Computed properties of LaNi3Zn2 (Cmmm)

LaNi3Zn2 was derived from LaNi3Cu2 (Cmmm; itself a constructed crystal) by replacing Cu by Zn.

Method
r2SCAN: meta-GGA DFT, gave the structure
HSE06: hybrid DFT, relaxed for itself

Computing times, on virtual CPUs of a shared AMD EPYC server
Method | k-points | One run
r2SCAN | 9×9×10 | 1.9 min on 1 CPU
r2SCAN+rVV10 | 9×9×10 | 81 s on 1 CPU
HSE06 | 7×7×8 | 57 s on 6 CPUs
One run is the wall time to compute the 6-atom cell from scratch, at fixed geometry with those k-points, plus any analysis of its bands, orbitals and charges, which differs between methods.

The properties listed below are for a state with no moment on Ni. The plasma energy is the unscreened one, from the bands' slopes on the Fermi surface, which was sampled on a fine grid of its own, and not on the k-mesh. It is not the plasmon's energy, which is shifted by transitions between bands. Among metals that have been measured, Drude fits to optical data mostly come within 10% of such values for simple and noble metals. They are up to about 40% lower for transition metals and their compounds, and lower still for strongly correlated ones. The mean over directions is a root mean square. The resistivity is only the part that phonons cause in a perfect, ordered crystal, by the Boltzmann equation with harmonic phonons and no thermal expansion. In tests, half of 74 compounds measured 1.1 to 2 times r2SCAN's value, or 1.2 to 2.1 times PBEsol's, in part from their defects. A quarter measured more, carbides often several times as much, and a few about a third less than was computed. The mean over directions is the inverse of the mean conductivity, and is near a polycrystal's value. HSE06 tends to make a metal's bands too wide and its moments too large, so a GGA is often nearer to measurement.

Structure
The crystal is orthorhombic (Cmmm). Its primitive cell in extended XYZ format, in Å:
6
Lattice="2.5947 -4.3343 0 2.5947 4.3343 0 0 0 4.0675" pbc="T T T"
Ni 2.595 0 2.034
Ni 2.595 -1.394 0
Ni 2.595 1.394 0
Zn 1.297 2.167 2.034
Zn 1.297 -2.167 2.034
La 0 0 0

Stability
At 0 K, r2SCAN finds no imaginary vibration in a supercell of 72 atoms.

Properties
Property | r2SCAN | HSE06
Formation energy (eV/atom) | −0.328 | −0.322
Volume per atom (Å³) | 15.25 | 15.47
Resistivity from phonons at 300 K (mean over directions), in μΩ cm | 24.3 | n/a
Drude plasma energy (mean over directions), in eV | 4.21 | n/a

It has no band gap in r2SCAN. It has none in HSE06 either.